Relaxed surfaces of Mg4Rh7P6 (Im-3m)

Miller indices refer to the conventional cell with roughly a = 7.8 Å. A slab's termination, or an adsorbate's site, needn't be the most stable one. Unless it was free, the lattice is the bulk crystal's, which may come from another functional.

A (100) slab (8 Mg, 12 P and 14 Rh atoms), relaxed in RPBE with the first 8 atoms held:
34
Lattice="7.9497 0 0 0 7.9497 0 0 0 21.7365" pbc="T T F"
P 0 0 10.592
Rh 3.975 0 11.145
Mg 1.987 1.987 11.145
Mg 5.962 1.987 11.145
Rh 0 3.975 11.145
Mg 1.987 5.962 11.145
Mg 5.962 5.962 11.145
P 3.975 3.975 11.698
Mg 1.929 1.929 7.121
Mg 6.02 1.929 7.121
Mg 1.929 6.02 7.121
Mg 6.02 6.02 7.121
Rh 3.975 0 7.24
Rh 0 3.975 7.24
P 0 0 7.715
P 3.975 1.453 9.11
P 1.453 3.975 9.11
P 6.497 3.975 9.11
P 3.975 6.497 9.11
Rh 1.973 0 9.202
Rh 5.977 0 9.202
Rh 0 1.973 9.202
Rh 0 5.977 9.202
Rh 3.975 3.975 9.421
Rh 0 0 12.857
P 2.517 0 13.078
P 5.433 0 13.078
Rh 3.975 1.954 13.127
P 0 2.517 13.078
Rh 1.954 3.975 13.127
Rh 5.996 3.975 13.127
P 0 5.433 13.078
Rh 3.975 5.996 13.127
P 3.975 3.975 14.394

A (100) slab (8 Mg, 12 P and 14 Rh atoms), relaxed in RPBE with the first 23 atoms held:
34
Lattice="7.9497 0 0 0 7.9497 0 0 0 21.7365" pbc="T T F"
Mg 1.929 1.929 5.871
Mg 6.02 1.929 5.871
Mg 1.929 6.02 5.871
Mg 6.02 6.02 5.871
Rh 3.975 0 5.99
Rh 0 3.975 5.99
P 0 0 6.465
P 3.975 1.453 7.86
P 1.453 3.975 7.86
P 6.497 3.975 7.86
P 3.975 6.497 7.86
Rh 1.973 0 7.952
Rh 5.977 0 7.952
Rh 0 1.973 7.952
Rh 0 5.977 7.952
Rh 3.975 3.975 8.171
P 0 0 9.342
Rh 3.975 0 9.895
Mg 1.987 1.987 9.895
Mg 5.962 1.987 9.895
Rh 0 3.975 9.895
Mg 1.987 5.962 9.895
Mg 5.962 5.962 9.895
P 3.975 3.975 10.599
Rh 0 0 11.61
P 2.512 0 11.828
P 5.438 0 11.828
P 0 2.512 11.828
P 0 5.438 11.828
Rh 3.975 1.941 11.92
Rh 1.941 3.975 11.92
Rh 6.008 3.975 11.92
Rh 3.975 6.008 11.92
P 3.975 3.975 13.206

A (100) slab with C added as an adsorbate (1 C, 8 Mg, 12 P and 14 Rh atoms), relaxed in RPBE with the first 18 atoms held:
35
Lattice="7.9497 0 0 0 7.9497 0 0 0 21.7365" pbc="T T F"
P 3.975 3.975 6.093
P 2.517 0 7.408
P 5.433 0 7.408
Rh 3.975 1.954 7.36
P 0 2.517 7.408
Rh 1.954 3.975 7.36
Rh 5.996 3.975 7.36
P 0 5.433 7.408
Rh 3.975 5.996 7.36
Rh 0 0 7.629
P 3.975 3.975 8.788
Rh 3.975 0 9.342
Mg 1.987 1.987 9.342
Mg 5.962 1.987 9.342
Rh 0 3.975 9.342
Mg 1.987 5.962 9.342
Mg 5.962 5.962 9.342
P 0 0 9.895
Rh 4.019 3.975 11.057
Rh 1.938 0 11.258
Rh 5.995 0 11.263
P 3.973 1.438 11.348
P 1.558 3.975 11.278
P 3.973 6.512 11.348
Rh 7.93 2.038 11.378
P 6.456 3.975 11.356
Rh 7.93 5.912 11.378
P 0.012 0 12.746
C 1.233 3.975 13.07
Rh 3.918 0 13.22
Mg 1.961 1.861 13.429
Mg 1.961 6.089 13.429
Mg 5.926 1.703 13.493
Rh 7.304 3.975 13.468
Mg 5.926 6.247 13.493

A (100) slab with C added as an adsorbate (1 C, 8 Mg, 12 P and 14 Rh atoms), relaxed in RPBE with the first 23 atoms held:
35
Lattice="7.9497 0 0 0 7.9497 0 0 0 21.7365" pbc="T T F"
Mg 1.929 1.929 5.871
Mg 6.02 1.929 5.871
Mg 1.929 6.02 5.871
Mg 6.02 6.02 5.871
Rh 3.975 0 5.99
Rh 0 3.975 5.99
P 0 0 6.465
P 3.975 1.453 7.86
P 1.453 3.975 7.86
P 6.497 3.975 7.86
P 3.975 6.497 7.86
Rh 1.973 0 7.952
Rh 5.977 0 7.952
Rh 0 1.973 7.952
Rh 0 5.977 7.952
Rh 3.975 3.975 8.171
P 0 0 9.342
Rh 3.975 0 9.895
Mg 1.987 1.987 9.895
Mg 5.962 1.987 9.895
Rh 0 3.975 9.895
Mg 1.987 5.962 9.895
Mg 5.962 5.962 9.895
P 4.024 3.926 10.584
Rh 7.946 0.004 11.623
P 2.513 0.019 11.847
P 0.015 2.514 11.828
P 7.931 5.436 11.847
P 5.436 7.935 11.828
Rh 4 1.91 11.936
Rh 1.949 4.021 11.945
Rh 6.04 3.95 11.936
Rh 3.929 6.001 11.945
C 3.514 4.436 13.085
P 4.664 3.285 13.758

A (100) slab with C added as an adsorbate (1 C, 8 Mg, 12 P and 14 Rh atoms), relaxed in RPBE with the first 18 atoms held:
35
Lattice="7.9497 0 0 0 7.9497 0 0 0 21.7365" pbc="T T F"
P 3.975 3.975 6.093
P 2.517 0 7.408
P 5.433 0 7.408
Rh 3.975 1.954 7.36
P 0 2.517 7.408
Rh 1.954 3.975 7.36
Rh 5.996 3.975 7.36
P 0 5.433 7.408
Rh 3.975 5.996 7.36
Rh 0 0 7.629
P 3.975 3.975 8.788
Rh 3.975 0 9.342
Mg 1.987 1.987 9.342
Mg 5.962 1.987 9.342
Rh 0 3.975 9.342
Mg 1.987 5.962 9.342
Mg 5.962 5.962 9.342
P 0 0 9.895
Rh 3.97 3.975 11.058
Rh 1.952 0 11.288
Rh 6.032 0 11.275
P 1.475 3.975 11.288
P 6.438 3.975 11.257
P 3.99 1.433 11.366
Rh 0.023 2.037 11.385
Rh 0.023 5.913 11.385
P 3.99 6.517 11.366
P 0.042 0 12.789
Rh 4.009 0 13.235
Mg 6.015 1.916 13.421
Mg 2.07 1.987 13.383
Rh 7.883 3.975 13.402
Mg 2.07 5.963 13.383
Mg 6.015 6.033 13.421
C 1.399 3.975 14.361

A (100) slab with C added as an adsorbate (1 C, 8 Mg, 12 P and 14 Rh atoms), relaxed in RPBE with the first 18 atoms held:
35
Lattice="7.9497 0 0 0 7.9497 0 0 0 21.7365" pbc="T T F"
P 3.975 3.975 6.093
P 2.517 0 7.408
P 5.433 0 7.408
Rh 3.975 1.954 7.36
P 0 2.517 7.408
Rh 1.954 3.975 7.36
Rh 5.996 3.975 7.36
P 0 5.433 7.408
Rh 3.975 5.996 7.36
Rh 0 0 7.629
P 3.975 3.975 8.788
Rh 3.975 0 9.342
Mg 1.987 1.987 9.342
Mg 5.962 1.987 9.342
Rh 0 3.975 9.342
Mg 1.987 5.962 9.342
Mg 5.962 5.962 9.342
P 0 0 9.895
Rh 3.975 3.975 11.075
Rh 1.93 0 11.273
Rh 6.02 0 11.273
P 1.508 3.975 11.324
P 6.442 3.975 11.324
P 3.975 1.443 11.365
Rh 0 2.063 11.394
Rh 0 5.887 11.394
P 3.975 6.507 11.365
P 0 0 12.776
Rh 3.975 0 13.219
Mg 1.964 1.892 13.389
Mg 5.986 1.892 13.389
Mg 1.964 6.057 13.389
Mg 5.986 6.057 13.389
Rh 0 3.975 13.476
C 0 3.975 15.178

A (100) slab (8 Mg, 12 P and 14 Rh atoms), relaxed in RPBE with the first 18 atoms held:
34
Lattice="7.9497 0 0 0 7.9497 0 0 0 21.7365" pbc="T T F"
P 3.975 3.975 6.093
P 2.517 0 7.408
P 5.433 0 7.408
Rh 3.975 1.954 7.36
P 0 2.517 7.408
Rh 1.954 3.975 7.36
Rh 5.996 3.975 7.36
P 0 5.433 7.408
Rh 3.975 5.996 7.36
Rh 0 0 7.629
P 3.975 3.975 8.788
Rh 3.975 0 9.342
Mg 1.987 1.987 9.342
Mg 5.962 1.987 9.342
Rh 0 3.975 9.342
Mg 1.987 5.962 9.342
Mg 5.962 5.962 9.342
P 0 0 9.895
Rh 3.975 3.975 11.065
Rh 1.973 0 11.284
Rh 5.978 0 11.283
Rh 0 1.972 11.284
Rh 0 5.978 11.284
P 3.975 1.453 11.376
P 1.453 3.975 11.377
P 6.496 3.975 11.377
P 3.975 6.496 11.376
P 0 0 12.768
Rh 3.976 0 13.242
Rh 0 3.975 13.242
Mg 1.926 1.925 13.371
Mg 6.026 1.924 13.372
Mg 1.926 6.024 13.371
Mg 6.026 6.025 13.372
